Relaxed structures: amorphous C33H28Si27N12 at 2.450 g/cm³

A learned potential made each cell by melting and quenching, and DFT then relaxed it at 0 K.

A cell of the glass, at a fixed density (C41H35N15Si34), relaxed in r2SCAN+rVV10:
125
Lattice="10.4686 0 0 0 10.4686 0 0 0 10.4686" pbc="T T T"
C 1.915 1.719 0.151
C 2.392 3.184 0.193
N 9.474 3.181 0.167
H 3.316 8.708 0.538
H 1.64 3.86 0.608
H 3.298 3.318 0.784
Si 8.007 0.008 1.002
Si 0.344 9.241 1.06
Si 5.753 7.791 1.228
C 9.867 0.387 1.266
C 6.998 3.36 1.28
Si 2.6 6.58 1.34
C 7.454 8.705 1.286
Si 5.706 4.711 1.398
C 5.179 1.638 1.502
Si 10.253 6.199 1.539
C 3.01 8.424 1.55
Si 2.48 0.842 1.734
H 3.808 5.885 1.734
N 6.3 6.249 1.751
Si 8.71 3.611 1.865
C 6.126 2.423 2.03
C 8.329 7.938 1.996
C 9.82 7.963 1.997
C 1.946 9.454 1.987
H 7.403 0.566 2.223
N 8.951 5.274 2.162
H 1.519 2.982 2.312
N 1.307 5.88 2.307
C 4.312 8.35 2.44
C 4.199 1.102 2.507
H 4.81 4.369 2.49
Si 7.664 6.351 2.725
C 1.546 2.033 2.856
Si 10.361 1.213 2.994
H 10.169 7.973 3.047
H 6.168 2.554 3.115
H 8.088 1.883 3.318
C 9.015 2.483 3.317
H 4.156 3.129 3.282
Si 4.621 9.948 3.385
H 7.038 9.447 3.466
C 3.902 2.144 3.67
Si 1.714 9.248 3.818
N 3.438 5.593 4.033
Si 1.716 5.769 4.036
Si 3.711 7.36 4.018
C 2.424 2.22 4.115
C 6.283 9.522 4.25
C 0.417 0.016 4.345
H 4.565 1.986 4.537
N 1.872 7.595 4.525
H 2.211 3.184 4.587
C 7.082 6.265 4.553
C 3.257 9.946 4.615
H 10.062 10.104 4.942
H 6.609 10.349 4.886
Si 8.894 3.426 4.976
C 6.319 4.999 5.119
H 9.009 8.587 5.147
Si 1.995 0.791 5.211
C 9.887 4.941 5.175
Si 6.271 7.894 5.269
C 7.09 3.911 5.449
C 0.89 4.938 5.367
Si 8.752 6.217 5.383
Si 4.374 5.445 5.498
C 4.585 7.31 5.624
H 9.847 1.364 5.741
C 9.192 7.894 5.988
H 7.666 0.721 6.086
H 10.249 7.899 6.185
C 9.283 2.13 6.287
H 0.377 9.644 6.341
Si 3.75 9.758 6.367
H 3.564 2.323 6.645
Si 1.905 7.752 6.564
H 1.384 2.339 6.745
C 3.731 7.956 6.714
H 6.154 10.403 6.716
C 8 1.448 6.835
Si 6.8 2.864 6.948
N 3.364 4.97 6.88
C 2.216 0.106 6.957
C 6.969 8.037 7.006
C 1.196 9.431 7.022
C 5.171 0.114 7.117
Si 1.523 5.012 7.055
C 8.376 8.434 7.132
H 6.935 6.972 7.307
Si 4.776 1.89 7.373
Si 0.146 2.427 7.542
H 5.248 5.712 7.522
N 1.19 6.646 7.712
H 4.084 7.729 7.725
H 6.325 8.54 7.722
H 2.222 0.76 7.824
H 8.255 5.465 7.812
C 4.362 5.197 7.963
C 8.86 9.26 8.078
H 5.145 10.17 8.149
N 0.46 4.031 8.209
Si 8.326 0.513 8.476
Si 0.124 9.662 8.499
C 7.153 3.734 8.638
C 10.173 1.038 8.768
C 8.082 4.974 8.786
Si 5.273 3.865 9.02
N 4.727 2.222 9.078
Si 9.822 4.589 9.443
H 7.646 5.745 9.443
Si 1.07 6.995 9.415
Si 4.168 6.152 9.608
H 2.308 1.246 9.713
H 2.6 3.534 9.654
H 4.85 8.455 9.697
N 0.672 8.685 9.857
C 7.309 0.92 9.99
Si 7.609 2.703 10.122
N 2.527 6.399 10.093
N 5.126 7.545 10.078
Si 5.28 0.894 10.215
N 10.389 5.983 10.28
N 4.942 4.826 10.377
Si 0.037 1.596 10.466

A cell of the glass, at a fixed density (C41H35N15Si33), relaxed in r2SCAN+rVV10:
124
Lattice="10.4104 0 0 0 10.4104 0 0 0 10.4104" pbc="T T T"
H 9.354 2.959 0.119
H 1.1 2.812 0.248
N 1.422 7.682 0.199
H 2.571 1.885 0.3
H 10.103 1.021 0.408
C 7.711 9.553 0.433
Si 3.142 4.06 0.48
Si 5.703 5.33 0.453
Si 0.984 6.031 0.497
C 9.214 9.524 0.62
H 5.267 2.937 0.69
C 2.476 10.121 0.736
C 2.02 2.665 0.825
H 3.402 0.248 0.928
Si 2.65 8.372 1.086
C 9.905 0.348 1.25
C 4.801 3.788 1.215
H 8.118 5.254 1.219
H 9.44 8.617 1.184
N 2.447 5.416 1.276
N 10.031 5.891 1.375
C 6.82 9.995 1.512
C 7.121 5.53 1.569
H 7.076 0.604 1.808
H 8.622 2.025 1.887
Si 1.228 0.333 2.028
H 3.929 1.036 2.145
C 5.703 9.538 2.144
C 9.094 1.107 2.237
C 1.65 2.181 2.22
Si 4.814 7.905 2.252
H 8.959 3.955 2.362
H 0.695 2.656 2.48
C 3.02 7.784 2.752
H 8.551 8.08 2.794
C 7.032 5.721 2.915
Si 2.686 5.903 2.913
Si 4.418 3.243 3.028
Si 10.121 6.312 2.955
Si 4.891 0.494 3.111
C 2.62 2.489 3.405
C 8.983 4.273 3.397
C 8.904 0.761 3.52
C 9.342 7.918 3.537
C 5.746 2.018 3.56
Si 5.426 6.256 3.746
C 8.116 5.273 3.751
N 1.164 5.887 3.764
C 1.312 10.042 3.815
H 2.14 3.316 3.943
C 4.102 4.917 3.871
H 6.543 8.304 3.959
Si 2.689 8.794 4.229
H 7.473 9.746 4.19
Si 9.904 9.661 4.206
C 8.18 1.72 4.411
C 6.857 2.224 4.415
H 8.784 7.6 4.422
Si 2.382 1.01 4.639
C 3.938 10.234 4.637
C 6.821 9.043 4.697
H 0.308 2.725 4.833
Si 9.303 3.098 4.777
H 8.048 5.549 4.803
Si 1.513 6.055 5.441
N 2.728 7.404 5.445
H 7.378 8.501 5.47
Si 3.865 4.329 5.706
Si 5.485 9.856 5.675
H 8.857 3.968 5.843
H 9.607 5.706 5.818
Si 4.452 7.111 5.813
N 2.148 4.526 5.976
C 9.572 9.578 6.018
Si 6.277 2.373 6.241
C 1.702 1.509 6.322
N 4.516 2.758 6.311
C 10.349 6.265 6.4
N 6.436 0.627 6.609
N 4.559 5.603 6.653
N 5.023 8.499 6.659
H 7.1 5.837 6.789
Si 1.408 3.282 6.948
Si 9.865 7.969 6.921
H 1.704 8.262 6.853
Si 0.254 0.404 6.99
Si 8.09 10.404 7.006
Si 3.338 1.741 7.298
N 9.198 1.247 7.447
N 7.255 3.269 7.427
N 10.28 3.639 7.639
C 1.072 8.33 7.761
Si 7.136 4.93 7.955
Si 10.282 5.297 8.044
Si 8.836 2.749 8.069
C 8.528 7.927 8.196
Si 4.474 8.91 8.215
C 2.604 3.095 8.316
C 0.948 9.684 8.25
C 3.695 0.264 8.41
Si 4.326 5.577 8.358
C 7.898 9.158 8.395
C 8.672 5.52 8.887
C 3.671 7.275 8.853
H 1.928 2.602 9.001
C 3.516 4.047 9.039
Si 1.837 7.25 8.993
H 4.431 0.695 9.114
H 4.476 3.507 9.117
N 5.902 5.287 9.104
C 8.364 6.914 9.128
N 1.089 5.688 9.179
Si 2.024 0.122 9.386
H 1.166 1.31 9.423
C 5.674 8.979 9.624
C 7.125 9.278 9.642
H 8.753 5.004 9.844
C 8.501 2.681 9.903
H 8.236 1.64 10.116
H 7.871 7.149 10.072
H 9.682 9.362 10.055
H 7.645 3.284 10.212
H 5.203 9.703 10.307
Si 4.774 7.465 10.371

A cell of the glass, at a fixed density (C41H35N15Si34), relaxed in r2SCAN+rVV10:
125
Lattice="10.4686 0 0 0 10.4686 0 0 0 10.4686" pbc="T T T"
H 5.977 9.506 0.106
H 7.167 2.619 0.178
Si 8.693 7.091 0.245
C 1.791 5.474 0.435
H 6.032 1.33 0.451
C 2.739 1.969 0.561
C 4.102 2.056 0.604
H 2.273 4.493 0.553
C 9.564 10.31 0.595
Si 8.983 4.142 0.67
Si 3.126 6.712 0.702
C 0.325 2.563 0.834
N 7.253 6.39 0.915
H 1.679 8.699 0.896
Si 9.199 1.551 1.048
H 0.294 3.676 0.98
H 3.387 9.101 1.014
H 8.8 9.735 1.115
H 0.029 10.065 1.094
H 1.078 5.596 1.265
N 4.638 6.166 1.289
C 2.632 8.373 1.326
H 4.437 2.545 1.512
H 0.015 7.815 1.606
C 1.633 2.198 1.653
H 5.968 3.266 1.69
N 9.525 7.492 1.709
H 6.395 9.52 1.79
H 1.468 1.17 1.986
H 4.021 0.083 2.21
H 7.301 0.952 2.213
Si 7.189 5.358 2.313
N 8.64 4.366 2.35
H 2.565 8.359 2.418
H 5.355 1.126 2.557
C 8.207 1.444 2.587
C 6.151 3.814 2.621
H 0.931 9.615 2.562
C 5.854 9.501 2.738
H 5.337 8.541 2.783
C 4.879 0.196 2.875
H 2.216 3.989 2.852
C 1.632 3.073 2.999
H 4.049 3.487 3.031
H 0.229 0.675 3.133
H 0.601 3.453 3.087
Si 4.794 5.898 3.189
Si 8.912 8.062 3.241
H 8.624 0.747 3.315
Si 7.731 3.032 3.309
C 0.443 10.098 3.403
C 4.884 4.043 3.464
H 6.598 9.509 3.538
N 6.473 6.259 3.607
C 9.689 9.409 3.904
H 0.809 6.514 4.239
N 3.602 6.695 4.159
Si 4.376 0.468 4.638
N 2.713 0.889 4.843
Si 7.623 6.85 4.775
Si 1.99 2.485 4.858
N 7.774 2.829 5.032
Si 1.413 10.223 4.956
C 0.907 6.078 5.247
Si 4.887 3.509 5.314
N 5.286 1.741 5.351
C 8.834 5.51 5.381
Si 2.821 5.629 5.428
Si 3.584 8.091 5.395
N 4.713 9.399 5.439
C 10.178 5.245 5.632
N 1.951 8.685 5.555
Si 9.128 9.879 5.607
N 7.438 10.396 5.747
C 3.057 3.769 5.764
C 0.001 0.66 5.86
Si 6.9 1.583 5.946
C 0.426 2.149 5.963
Si 7.671 4.195 6.122
Si 0.782 7.595 6.366
C 6.885 7.599 6.431
Si 6.2 9.342 6.41
C 5.913 4.422 6.502
C 3.808 6.852 6.698
Si 10.369 3.733 6.814
C 9.727 8.489 6.778
H 3.518 1.137 6.928
C 0.408 1.12 7.185
Si 5.551 6.638 7.349
H 1.388 0.78 7.469
C 8.729 3.801 7.582
Si 8.397 7.513 7.644
H 3.259 9.392 7.64
N 6.845 1.805 7.717
Si 2.934 3.397 7.667
C 3.609 1.551 7.932
C 5.462 4.918 7.927
N 5.807 9.874 8.039
C 1.276 6.906 8.196
C 1.128 3.769 8.329
Si 3.066 6.421 8.257
C 9.91 1.153 8.407
Si 5.397 1.115 8.513
Si 8.33 2.266 8.484
C 3.979 4.727 8.465
C 2.625 9.726 8.457
Si 8.235 5.257 8.57
Si 1.119 8.73 8.715
C 2.844 0.591 8.832
C 6.4 4.804 9.147
N 5.637 7.329 9.111
Si 0.747 5.425 9.285
C 8.255 8.431 9.325
Si 6.383 8.867 9.32
Si 9.632 9.814 9.285
Si 0.673 2.244 9.411
H 6.369 3.782 9.529
H 4.024 4.388 9.512
H 3.43 7.173 9.679
C 2.103 1.131 9.965
C 9.463 5.509 9.992
C 5.168 1.501 10.276
C 8.222 2.632 10.358
Si 5.869 6.15 10.381
H 1.555 0.315 10.457

A cell of the glass, at a fixed density (C42H35N15Si34), relaxed in r2SCAN+rVV10:
126
Lattice="10.4933 0 0 0 10.4933 0 0 0 10.4933" pbc="T T T"
C 6.962 7.939 0.019
C 5.939 2.691 0.116
N 3.913 8.762 0.135
Si 7.147 1.16 0.187
H 3.149 5.023 0.31
Si 5.614 5.507 0.264
C 0.654 1.014 0.357
Si 5.602 9.095 0.43
N 8.578 2.229 0.597
Si 8.415 8.984 0.666
H 4.067 1.089 0.803
H 1.039 1.88 0.907
C 6.074 3.815 0.875
C 3.836 5.473 1.047
Si 8.73 6.097 1.03
C 6.84 6.692 0.984
N 1.304 8.381 0.989
H 0.323 0.271 1.07
H 3.247 2.534 1.382
Si 2.994 8.261 1.486
C 3.527 1.509 1.65
H 4.042 4.629 1.715
C 7.44 10.365 1.717
H 2.612 0.929 1.755
H 1.874 4.292 1.755
C 9.069 7.757 1.843
C 3.113 6.498 1.887
Si 8.341 3.157 1.951
C 9.149 4.775 2.178
C 6.232 9.407 2.216
C 6.621 3.738 2.295
Si 0.267 8.119 2.357
H 1.047 10.391 2.458
Si 7.294 7.494 2.637
C 1.779 4.669 2.783
C 2.173 6.114 2.802
C 4.343 1.416 2.934
N 3.41 9.102 2.99
Si 8.364 0.349 3.299
Si 0.057 4.322 3.266
Si 7.607 5.19 3.267
C 0.736 9.839 3.344
Si 4.802 10.119 3.309
C 8.998 2.115 3.358
H 2.455 4.025 3.359
C 10.325 2.495 3.51
Si 5.436 2.872 3.454
C 1.334 7.154 3.592
H 4.43 3.942 3.748
H 3.623 1.531 3.774
H 0.606 1.805 3.839
C 9.955 10.064 3.817
Si 2.11 8.832 4.107
H 5.84 8.061 4.489
C 9.008 7.871 4.817
C 6.397 2.369 4.886
C 8.427 4.692 4.921
C 9.97 5.008 4.873
H 5.679 6.353 4.888
N 7.671 10.369 4.867
H 3.327 5.937 5.039
Si 0.008 6.828 4.954
Si 8.087 2.855 5.056
H 2.735 4.292 5.127
N 4.908 10.202 5.09
H 1.682 1.244 5.342
C 5.947 7.334 5.301
Si 9.157 9.595 5.39
Si 6.281 0.69 5.494
H 10.446 4.511 5.731
C 3.034 5.142 5.732
H 1.628 2.959 5.846
N 2.401 9.134 5.804
Si 7.707 7.256 5.91
H 4.988 4.306 6.07
C 1.498 1.927 6.172
C 7.911 5.381 6.178
Si 4.072 9.213 6.231
H 2.161 5.494 6.287
N 8.812 2.054 6.395
C 5.102 7.697 6.503
N 0.562 7.325 6.569
C 4.178 4.762 6.657
H 2.281 1.721 6.916
Si 10.37 1.605 7.032
Si 1.099 8.934 7.006
C 10.139 10.144 6.975
N 6.307 0.874 7.241
H 5.785 8.23 7.2
C 8.888 5.351 7.325
H 3.851 3.984 7.359
Si 4.685 6.267 7.647
Si 7.041 4.792 7.688
Si 9.789 6.867 7.658
C 8.2 7.998 7.668
Si 7.715 1.813 7.756
H 2.386 6.711 7.895
N 4.081 9.75 7.925
H 1.758 3.98 8.22
Si 5.425 0.097 8.419
N 7.581 3.365 8.43
Si 8.932 9.633 8.36
H 5.284 2.714 8.485
C 10.453 2.775 8.645
C 3.239 6.851 8.566
Si 9.165 4.173 8.662
N 1.589 8.99 8.716
C 6.056 5.828 8.831
C 1.374 3.289 8.981
Si 3.246 8.634 9.021
C 8.316 0.742 9.07
H 2.097 2.473 9.071
Si 7.548 6.965 9.079
H 0.825 5.87 9.246
C 10.482 6.572 9.344
C 4.902 2.767 9.508
H 3.038 6.284 9.474
H 4.16 1.964 9.627
H 4.307 3.684 9.555
C 9.148 5.855 9.798
Si 9.697 1.651 9.937
H 1.393 3.822 9.942
Si 0.542 8.258 9.93
N 9.592 9.155 9.912
N 5.837 0.031 9.995
H 1.459 0.591 10.249

A cell of the glass, at a fixed density (C41H35N15Si34), relaxed in r2SCAN+rVV10:
125
Lattice="10.4686 0 0 0 10.4686 0 0 0 10.4686" pbc="T T T"
Si 10.401 0.839 0.065
C 1.219 2.143 0.088
Si 7.56 2.455 0.101
H 1.119 5 0.22
H 2.145 7.606 0.203
N 7.149 4.137 0.389
C 0.029 4.97 0.356
H 4.571 5.359 0.441
Si 9.904 8.32 0.639
N 5.765 9.056 0.565
N 3.343 10.029 0.594
N 6.409 1.243 0.714
Si 6.951 7.84 0.88
C 0.557 9.761 0.891
C 9.129 1.963 0.953
Si 0.054 3.232 0.97
H 4.639 6.873 1.337
H 2.479 5.593 1.436
Si 0.127 6.328 1.669
C 8.395 8.665 1.743
Si 4.513 9.422 1.702
H 2.446 1.798 1.971
H 4.203 2.468 2.1
Si 6.879 4.589 2.072
C 6.59 6.474 2.184
H 2.565 7.808 2.221
C 1.846 5.889 2.287
C 5.11 6.868 2.325
Si 6.023 1.252 2.447
H 4.428 4.673 2.42
Si 0.951 -0.001 2.614
Si 8.992 2.026 2.835
C 5.273 4.129 2.832
N 4.928 0.068 2.949
C 2.118 1.376 2.927
C 4.968 2.678 2.859
N 0.06 3.269 2.911
H 1.8 5.001 2.948
C 2.547 7.01 2.977
Si 8.035 7.29 3.015
N 8.09 3.717 3.087
C 4.707 8.128 3.063
H 1.792 9.372 3.244
C 9.573 6.294 3.294
C 4.008 6.845 3.342
Si 8.468 9.799 3.299
H 3.023 0.955 3.359
N 7.433 0.948 3.524
C 9.929 0.428 3.633
Si 9.499 4.527 3.69
H 4.49 2.385 3.802
Si 1.599 2.931 3.84
H 5.39 4.503 3.857
H 4.224 6.392 4.301
Si 4.797 9.459 4.344
Si 1.92 8.087 4.428
H 6.292 6.084 4.537
C 8.078 8.395 4.487
Si 9.605 7.3 5.001
H 3.811 4.005 5.165
Si 7.031 0.914 5.39
H 3.395 0.995 5.37
H 8.125 3.067 5.353
C 0.498 8.342 5.382
C 3.306 8.863 5.362
H 0.686 4.953 5.471
Si 10.25 0.635 5.555
C 6.245 6.451 5.557
C 10.106 4.672 5.653
H 3.832 7.969 5.739
Si 6.83 8.263 5.822
C 5.922 9.932 5.803
C 0.657 2.335 5.88
H 5.314 2.844 5.933
H 2.633 4.977 6.044
H 5.299 6.126 6
C 10.046 3.26 6.056
C 3.322 4.129 6.129
C 8.68 2.724 6.257
C 9.387 5.881 6.336
C 0.563 9.568 6.325
C 8.602 1.125 6.364
C 6.031 2.188 6.432
C 3.259 1.001 6.467
Si 2.36 2.616 6.738
Si 7.595 6.012 6.803
Si 2.41 9.825 6.754
H 4.059 4.413 6.89
Si 5.008 0.716 7.077
H 2.075 7.054 7.053
N 7.589 7.709 7.274
Si 7.283 3.159 7.503
H 3.902 7.858 7.623
H 5.489 7.108 7.747
C 1.693 6.509 7.911
N 7.066 4.824 8.002
Si 10.388 6.41 8.181
Si 0.315 9.514 8.243
Si 8.43 0.734 8.27
C 4.602 7.386 8.301
H 3.562 3.316 8.532
C 2.505 3.028 8.611
H 1.906 3.924 8.726
C 2.147 9.675 8.659
N 4.881 0.445 8.83
Si 8.025 8.227 8.803
N 10.004 0.493 8.866
N 7.679 2.183 8.871
H 10.265 4.068 8.867
C 2.616 6.03 8.857
C 3.961 6.248 8.997
H 4.929 8.153 9.011
N 7.462 9.901 8.987
C 9.838 8.097 9.092
H 8.871 4.901 9.411
C 9.945 4.996 9.377
Si 3.281 0.45 9.534
H 4.611 4.267 9.605
H 2.235 5.342 9.604
Si 6.647 5.367 9.648
C 2.292 2.051 9.671
C 4.803 5.332 9.836
N 7.322 7.011 9.889
Si 6.136 10.41 9.987
Si 2.052 9.057 10.43

A cell of the glass, at a fixed density (C41H35N15Si33), relaxed in r2SCAN+rVV10:
124
Lattice="10.4104 0 0 0 10.4104 0 0 0 10.4104" pbc="T T T"
C 1.805 1.277 0.007
H 8.136 1.461 0.039
C 1.733 7.666 0.068
N 4.907 4.98 0.23
C 0.958 10.377 0.201
Si 6.271 8.653 0.62
C 9.815 2.691 0.673
Si 1.316 2.934 0.688
H 9.274 3.608 0.939
N 7.026 6.749 0.954
H 8.98 0.317 1.062
Si 8.911 6.661 1.091
Si 0.891 8.767 1.212
C 4.61 8.149 1.349
H 6.471 2.013 1.364
N 9.608 8.241 1.383
H 9.711 2.068 1.576
C 4.063 1.306 1.703
H 7.125 4.16 1.819
Si 4.602 4.305 1.836
C 3.637 2.66 1.966
N 7.058 9.378 2.005
Si 8.78 9.64 1.974
H 7.937 1.783 2.298
H 9.039 5.835 2.314
C 6.845 1.792 2.37
Si 5.549 6.903 2.409
C 2.24 2.909 2.46
H 1.433 0.918 2.624
C 6.344 4.156 2.588
N 1.716 8.866 2.727
Si 3.515 8.933 2.746
C 4.232 0.287 2.809
Si 6.199 0.185 2.941
H 2.133 3.888 2.927
C 4.04 5.762 2.868
C 1.493 1.838 3.207
H 6.569 5.019 3.228
C 6.439 2.862 3.366
H 0.862 5.293 3.39
H 0.474 2.145 3.456
N 9.55 10.111 3.489
H 9.854 7.027 3.704
H 3.944 0.799 3.76
C 3.263 6.39 3.821
H 5.483 2.635 3.857
Si 0.562 9.123 4.006
H 8.524 4.795 4.132
H 7.858 7.807 4.082
H 2.018 1.577 4.155
H 7.17 2.887 4.169
C 3.733 7.807 4.295
N 6.801 0.051 4.568
H 9.725 3.587 4.573
Si 1.661 5.672 4.598
C 9.979 7.626 4.618
Si 8.453 9.964 4.824
Si 5.49 7.264 4.854
C 8.965 4.264 4.978
H 5.264 4.762 4.996
C 8.494 8.049 4.955
H 1.495 3.261 5.151
H 6.886 5.375 5.198
N 1.467 9.682 5.386
H 8.21 3.641 5.453
C 5.846 5.53 5.509
C 0.408 6.739 5.559
C 1.796 4.131 5.74
Si 2.996 8.811 5.715
Si 3.529 1.322 5.818
N 4.171 10.122 5.987
Si 5.913 10.111 6.034
Si 9.823 5.353 6.201
C 7.722 7.871 6.176
C 6.303 8.317 6.226
N 9.132 0.096 6.287
N 4.623 2.567 6.388
Si 0.407 10.234 6.699
Si 3.209 3.596 6.825
C 0.795 4.39 6.942
N 2.671 7.699 6.998
C 2.279 1.911 7.186
N 6.552 0.783 7.253
C 0.92 1.466 7.309
H 7.646 3.478 7.28
Si 5.826 5.151 7.336
Si 1.005 7.274 7.335
H 1.299 5.177 7.52
N 9.11 5.951 7.643
Si 8.162 0.252 7.79
H 2.941 1.233 7.773
Si 5.674 2.215 7.765
C 10.314 2.248 7.947
C 10.365 3.616 7.946
C 3.996 4.977 7.854
Si 8.065 7.298 7.872
C 6.828 3.678 7.988
C 0.431 8.904 7.966
Si 3.726 6.864 8.072
Si 5.648 8.051 8.056
C 6.505 6.477 8.431
H 4.07 9.688 8.536
H 9.902 8.91 8.55
C 9.223 1.58 8.708
C 7.864 9.026 8.691
Si 9.176 4.782 8.922
H 1.604 3.888 9.073
C 6.515 9.14 9.34
Si 1.633 9.247 9.313
H 1.622 1.51 9.355
C 4.588 2.329 9.356
C 7.458 4.151 9.374
C 3.449 9.667 9.435
Si 3.839 4.148 9.533
Si 1.108 6.113 9.752
C 9.034 1.897 10.012
C 2.003 4.347 10
Si 6.435 5.619 10.042
H 5.429 2.447 10.067
H 7.489 3.331 10.087
N 9.793 5.833 10.222
Si 3.547 7.907 10.227
H 10.342 0.165 10.314
Si 3.657 0.954 10.277
